Relaxed structures: P21/m HfSe3(001) on P63mc ZnO(11-20)

3 cells of HfSe3(001) on 2 of ZnO(11-20), with [100] along [0001]; the film is strained by +0.2% and −3.2% in the plane and +1.2% along its normal. The learned potential PET-MAD placed the film on the substrate, for up to three pairs of terminations. DFT then relaxed up to 6 Å on each side of the interface, with the rest of the substrate held and the rest of the film rigid, and the same atoms of each slab alone.

The interface (18 Hf, 56 O, 54 Se and 56 Zn atoms), relaxed in r2SCAN+rVV10:
184
Lattice="5.2019 0 0 0 11.1961 0 0 0 64" pbc="T T F"
O 3.242 0.98 7.54
O 0.642 4.628 7.542
O 3.242 6.578 7.54
O 0.642 10.227 7.542
Zn 5.065 0.711 7.785
Zn 2.465 4.895 7.788
Zn 5.065 6.309 7.785
Zn 2.465 10.493 7.788
Zn 2.601 1.911 9.111
Zn 0 3.692 9.109
Zn 2.601 7.509 9.111
Zn 0 9.29 9.109
O 0.631 1.843 9.162
O 3.232 3.761 9.16
O 0.631 7.442 9.162
O 3.232 9.359 9.16
O 3.218 0.95 10.758
Zn 5.193 0.916 10.792
O 0.618 4.651 10.759
Zn 2.592 4.683 10.793
O 3.218 6.548 10.758
Zn 5.193 6.514 10.792
O 0.618 10.249 10.759
Zn 2.592 10.281 10.793
O 0.627 1.866 12.381
Zn 2.603 1.866 12.381
Zn 0.002 3.732 12.381
O 3.228 3.732 12.381
O 0.627 7.464 12.381
Zn 2.603 7.464 12.381
Zn 0.002 9.33 12.381
O 3.228 9.33 12.381
Zn 0.002 0.933 13.997
O 3.228 0.933 13.997
O 0.627 4.665 13.997
Zn 2.603 4.665 13.997
Zn 0.002 6.531 13.997
O 3.228 6.531 13.997
O 0.627 10.263 13.997
Zn 2.603 10.263 13.997
O 0.627 1.866 15.613
Zn 2.603 1.866 15.613
Zn 0.002 3.732 15.613
O 3.228 3.732 15.613
O 0.627 7.464 15.613
Zn 2.603 7.464 15.613
Zn 0.002 9.33 15.613
O 3.228 9.33 15.613
Zn 0.002 0.933 17.229
O 3.228 0.933 17.229
O 0.627 4.665 17.229
Zn 2.603 4.665 17.229
Zn 0.002 6.531 17.229
O 3.228 6.531 17.229
O 0.627 10.263 17.229
Zn 2.603 10.263 17.229
O 0.627 1.866 18.845
Zn 2.603 1.866 18.845
Zn 0.002 3.732 18.845
O 3.228 3.732 18.845
O 0.627 7.464 18.845
Zn 2.603 7.464 18.845
Zn 0.002 9.33 18.845
O 3.228 9.33 18.845
Zn 0.002 0.933 20.461
O 3.228 0.933 20.461
O 0.627 4.665 20.461
Zn 2.603 4.665 20.461
Zn 0.002 6.531 20.461
O 3.228 6.531 20.461
O 0.627 10.263 20.461
Zn 2.603 10.263 20.461
O 0.627 1.866 22.077
Zn 2.603 1.866 22.077
Zn 0.002 3.732 22.077
O 3.228 3.732 22.077
O 0.627 7.464 22.077
Zn 2.603 7.464 22.077
Zn 0.002 9.33 22.077
O 3.228 9.33 22.077
Zn 0.003 0.926 23.686
O 3.231 0.93 23.683
O 0.633 4.673 23.677
Zn 2.606 4.675 23.683
Zn 0.003 6.537 23.696
O 3.231 6.537 23.691
O 0.627 10.259 23.692
Zn 2.602 10.263 23.69
O 0.627 1.855 25.3
Zn 2.602 1.868 25.282
Zn 0.002 3.721 25.263
O 3.232 3.733 25.288
O 0.628 7.455 25.31
Zn 2.6 7.488 25.292
O 3.227 9.349 25.304
Zn 5.198 9.316 25.295
Zn 0.004 0.88 26.924
O 3.235 0.936 26.916
O 0.641 4.668 26.885
Zn 2.61 4.716 26.903
O 3.238 6.558 26.914
O 0.629 10.232 26.93
Zn 0.005 6.527 26.962
Zn 2.601 10.271 26.958
Zn 2.502 2.072 28.305
Zn 5.097 3.535 28.256
Zn 2.505 7.577 28.404
Zn 5.108 9.18 28.402
O 0.656 1.828 28.477
O 3.262 3.792 28.464
O 0.636 7.441 28.538
O 3.234 9.312 28.498
Se 2.988 6.407 31.033
Se 0.019 10.122 31.078
Se 2.908 2.556 31.243
Se 0.089 2.72 31.334
Se 0.145 6.364 31.381
Se 2.849 10.125 31.392
Hf 4.096 8.248 32.838
Hf 4.106 0.783 32.881
Hf 4.061 4.524 32.864
Se 1.495 0.783 33.902
Se 1.475 4.521 33.893
Se 1.491 8.248 33.884
Se 4.082 2.658 34.846
Se 4.074 6.391 34.833
Se 4.104 10.102 34.841
Hf 1.487 2.65 35.866
Hf 1.487 6.382 35.866
Hf 1.487 10.114 35.866
Se 0.307 0.7 37.489
Se 2.66 0.879 37.491
Se 0.307 4.432 37.489
Se 2.66 4.612 37.491
Se 0.307 8.164 37.489
Se 2.66 8.344 37.491
Se 1.71 2.535 40.78
Se 4.055 2.758 40.764
Se 1.71 6.267 40.78
Se 4.055 6.49 40.764
Se 1.71 9.999 40.78
Se 4.055 10.222 40.764
Hf 2.888 0.781 42.406
Hf 2.888 4.513 42.406
Hf 2.888 8.245 42.406
Se 0.289 0.787 43.424
Se 0.289 4.519 43.424
Se 0.289 8.251 43.424
Se 2.896 2.646 44.374
Se 2.896 6.378 44.374
Se 2.896 10.11 44.374
Hf 0.296 2.65 45.399
Hf 0.296 6.382 45.399
Hf 0.296 10.114 45.399
Se 4.318 0.7 47.021
Se 1.469 0.879 47.023
Se 4.318 4.432 47.021
Se 1.469 4.612 47.023
Se 4.318 8.164 47.021
Se 1.469 8.344 47.023
Se 0.519 2.535 50.312
Se 2.864 2.758 50.296
Se 0.519 6.267 50.312
Se 2.864 6.49 50.296
Se 0.519 9.999 50.312
Se 2.864 10.222 50.296
Hf 1.697 0.781 51.938
Hf 1.697 4.513 51.938
Hf 1.697 8.245 51.938
Se 4.298 0.783 52.963
Se 4.298 4.515 52.963
Se 4.298 8.247 52.963
Se 1.698 2.646 53.904
Se 1.698 6.378 53.904
Se 1.698 10.11 53.904
Hf 4.297 2.649 54.948
Hf 4.297 6.381 54.948
Hf 4.297 10.113 54.948
Se 0.28 0.773 56.544
Se 0.28 4.505 56.544
Se 0.28 8.237 56.544
Se 3.111 0.795 56.55
Se 3.111 4.527 56.55
Se 3.111 8.26 56.55

The strained slab of P21/m HfSe3(001) alone (18 Hf and 54 Se atoms), relaxed in r2SCAN+rVV10:
72
Lattice="5.2019 0 0 0 11.1961 0 0 0 38.4" pbc="T T F"
Se 0.057 2.641 6.538
Se 2.902 6.405 6.537
Se 2.896 10.139 6.547
Se 2.884 2.673 6.566
Se 0.075 6.373 6.566
Se 0.069 10.104 6.556
Hf 4.081 0.791 8.166
Hf 4.081 4.523 8.166
Hf 4.081 8.255 8.166
Se 1.479 0.79 9.197
Se 1.48 4.522 9.197
Se 1.481 8.254 9.197
Se 4.082 2.657 10.139
Se 4.08 6.389 10.139
Se 4.081 10.121 10.139
Hf 1.481 2.654 11.169
Hf 1.481 6.386 11.169
Hf 1.481 10.118 11.169
Se 0.301 0.704 12.791
Se 2.654 0.884 12.794
Se 0.301 4.436 12.791
Se 2.654 4.616 12.794
Se 0.301 8.168 12.791
Se 2.654 8.348 12.794
Se 1.704 2.539 16.082
Se 4.049 2.762 16.066
Se 1.704 6.271 16.082
Se 4.049 6.494 16.066
Se 1.704 10.003 16.082
Se 4.049 10.226 16.066
Hf 2.882 0.785 17.708
Hf 2.882 4.517 17.708
Hf 2.882 8.249 17.708
Se 0.283 0.791 18.726
Se 0.283 4.523 18.726
Se 0.283 8.255 18.726
Se 2.889 2.65 19.677
Se 2.889 6.382 19.677
Se 2.889 10.114 19.677
Hf 0.29 2.654 20.701
Hf 0.29 6.386 20.701
Hf 0.29 10.118 20.701
Se 4.312 0.704 22.324
Se 1.463 0.884 22.326
Se 4.312 4.436 22.324
Se 1.463 4.616 22.326
Se 4.312 8.168 22.324
Se 1.463 8.348 22.326
Se 0.513 2.539 25.615
Se 2.858 2.762 25.598
Se 0.513 6.271 25.615
Se 2.858 6.494 25.598
Se 0.513 10.003 25.615
Se 2.858 10.226 25.598
Hf 1.691 0.785 27.24
Hf 1.691 4.517 27.24
Hf 1.691 8.249 27.24
Se 4.291 0.787 28.265
Se 4.291 4.519 28.265
Se 4.291 8.251 28.265
Se 1.691 2.65 29.206
Se 1.691 6.382 29.206
Se 1.691 10.114 29.206
Hf 4.291 2.654 30.25
Hf 4.291 6.386 30.25
Hf 4.291 10.117 30.25
Se 0.274 0.777 31.846
Se 0.274 4.51 31.846
Se 0.274 8.242 31.846
Se 3.105 0.8 31.853
Se 3.105 4.532 31.853
Se 3.105 8.264 31.853
